Relaxed structures from a DFT study of interstitial In in InP (F-43m)

They can include metastable forms, forms that only their symmetry keeps from distorting, and reference structures, such as a clean host or a free molecule. Many lattices were held, and may come from another functional. Learned potentials proposed many of the starting structures, and made any amorphous part.

A supercell with the defect (109 In and 108 P atoms, charge +2, net moment 1 μB), relaxed in HSE06:
217
Lattice="0 0 17.7201 0 17.7203 0 -17.7203 0 0" pbc="T T T"
P -16.206 1.512 1.44
P -4.477 1.509 1.444
P -1.509 4.477 1.444
P -16.212 13.242 1.444
P -13.242 16.212 1.444
P -1.511 16.206 1.441
P -10.328 1.479 1.474
P -13.271 4.45 1.484
P -7.394 4.441 1.47
P -16.242 7.392 1.474
P -10.331 7.389 1.475
P -4.441 7.393 1.47
P -13.279 10.327 1.47
P -7.389 10.331 1.475
P -1.479 10.328 1.474
P -10.327 13.279 1.471
P -4.45 13.271 1.484
P -7.392 16.242 1.474
In -11.78 2.974 2.947
In -14.747 5.941 2.947
In -2.974 11.78 2.947
In -5.941 14.747 2.947
In -14.577 0 2.953
In -8.86 0 2.953
In -3.141 0.001 2.953
In 0 0 2.953
In -5.941 2.974 2.96
In 0 3.141 2.953
In -8.86 5.917 2.953
In -2.973 5.94 2.96
In -11.803 8.86 2.954
In -5.917 8.86 2.953
In 0 8.86 2.953
In -14.747 11.779 2.96
In -8.86 11.803 2.953
In 0 14.576 2.954
In -11.779 14.747 2.96
P -7.392 1.479 4.432
P -10.327 4.441 4.436
P -4.449 4.449 4.422
P -13.279 7.393 4.436
P -7.389 7.389 4.431
P -1.478 7.392 4.432
P -16.241 10.328 4.433
P -10.331 10.331 4.431
P -4.441 10.327 4.436
P -13.27 13.271 4.421
P -7.393 13.279 4.436
P -10.328 16.242 4.433
P -13.242 1.509 4.463
P -1.512 1.512 4.468
P -16.212 4.477 4.462
P -1.508 13.242 4.463
P -16.207 16.207 4.467
P -4.477 16.212 4.462
In -5.94 0.007 5.926
In -14.753 2.968 5.921
In -8.86 2.961 5.914
In -11.807 5.913 5.911
In -5.923 5.923 5.916
In -0.007 5.94 5.926
In -14.759 8.859 5.914
In -8.86 8.86 5.913
In -2.961 8.86 5.914
In -17.713 11.779 5.926
In -11.797 11.797 5.916
In -5.913 11.807 5.911
In -8.859 14.759 5.914
In -2.968 14.753 5.921
In -11.78 17.714 5.926
In -3.037 3.037 5.992
In -14.682 14.682 5.991
In 0 0 6.097
P -16.212 1.509 7.431
P -10.327 1.482 7.395
P -4.45 1.468 7.404
P -13.283 4.438 7.391
P -7.386 4.434 7.388
P -1.468 4.45 7.403
P -16.238 7.393 7.395
P -10.335 7.386 7.388
P -4.434 7.386 7.388
P -13.286 10.335 7.388
P -7.386 10.335 7.388
P -1.482 10.327 7.395
P -16.253 13.271 7.403
P -10.335 13.286 7.388
P -4.437 13.283 7.391
P -7.393 16.238 7.395
P -1.509 16.212 7.431
P -13.271 16.253 7.403
In -8.86 0 8.871
In -2.974 0.007 8.894
In -11.807 2.958 8.866
In -5.923 2.963 8.877
In -0.007 2.974 8.894
In -14.762 5.913 8.867
In -8.861 5.911 8.865
In -2.963 5.923 8.877
In -11.809 8.859 8.865
In -5.911 8.861 8.865
In 0 8.86 8.871
In -14.757 11.797 8.876
In -8.859 11.809 8.865
In -2.958 11.807 8.866
In -17.714 14.747 8.894
In -11.797 14.757 8.876
In -5.913 14.762 8.866
In -14.747 17.714 8.894
P -13.279 1.482 10.345
P -7.389 1.477 10.342
P -1.479 1.479 10.344
P -16.238 4.441 10.346
P -10.335 4.434 10.338
P -4.434 4.434 10.337
P -13.286 7.386 10.338
P -7.385 7.385 10.338
P -1.477 7.389 10.342
P -16.243 10.331 10.342
P -10.335 10.335 10.338
P -4.434 10.335 10.338
P -13.286 13.286 10.338
P -7.386 13.287 10.338
P -1.482 13.279 10.346
P -16.241 16.242 10.345
P -10.331 16.243 10.342
P -4.441 16.238 10.346
In -11.803 0 11.813
In -5.917 0 11.813
In 0 0 11.814
In -14.759 2.961 11.813
In -8.86 2.959 11.813
In -2.961 2.961 11.814
In -11.809 5.912 11.812
In -5.912 5.912 11.814
In 0 5.917 11.813
In -14.761 8.86 11.814
In -8.86 8.86 11.814
In -2.959 8.86 11.813
In -11.809 11.809 11.814
In -5.912 11.809 11.812
In 0 11.803 11.813
In -14.759 14.759 11.814
In -8.86 14.761 11.814
In -2.961 14.759 11.813
P -16.242 1.478 13.282
P -10.331 1.477 13.284
P -4.441 1.482 13.281
P -13.286 4.434 13.288
P -7.386 4.434 13.288
P -1.482 4.441 13.281
P -16.244 7.389 13.285
P -10.335 7.385 13.289
P -4.434 7.386 13.288
P -13.286 10.335 13.289
P -7.385 10.335 13.289
P -1.477 10.331 13.284
P -16.239 13.279 13.281
P -10.334 13.286 13.288
P -4.434 13.286 13.288
P -13.279 16.238 13.281
P -7.389 16.243 13.285
P -1.478 16.242 13.282
In -14.747 0.006 14.733
In -17.714 2.974 14.733
In -11.797 2.963 14.75
In -2.963 11.797 14.75
In -0.006 14.747 14.733
In -2.974 17.714 14.733
In -8.86 0 14.757
In -5.914 2.958 14.76
In -14.757 5.923 14.75
In -8.859 5.911 14.762
In -2.958 5.914 14.76
In -11.809 8.861 14.762
In -5.911 8.859 14.762
In 0 8.86 14.757
In -14.762 11.807 14.761
In -8.861 11.809 14.762
In -11.807 14.762 14.761
In -5.923 14.757 14.75
P -13.27 1.468 16.224
P -7.393 1.482 16.233
P -1.509 1.509 16.197
P -16.252 4.449 16.225
P -10.335 4.434 16.24
P -4.438 4.438 16.236
P -13.286 7.386 16.24
P -7.386 7.386 16.24
P -1.482 7.393 16.233
P -16.238 10.327 16.233
P -10.335 10.335 16.24
P -4.434 10.335 16.24
P -13.283 13.283 16.237
P -7.386 13.286 16.24
P -1.468 13.27 16.224
P -16.212 16.212 16.197
P -10.327 16.238 16.233
P -4.449 16.252 16.225
In 0 0.001 17.531
In -14.681 3.037 17.636
In -3.037 14.681 17.636
In -11.78 0.007 17.7
In -8.86 2.961 17.712
In -2.969 2.969 17.705
In -17.714 5.94 17.7
In -11.797 5.923 17.711
In -5.913 5.913 17.715
In -14.76 8.86 17.713
In -8.86 8.86 17.714
In -2.961 8.86 17.713
In -11.807 11.807 17.715
In -5.923 11.797 17.711
In -0.007 11.78 17.7
In -14.753 14.753 17.707
In -8.86 14.76 17.713
In -5.94 17.714 17.7
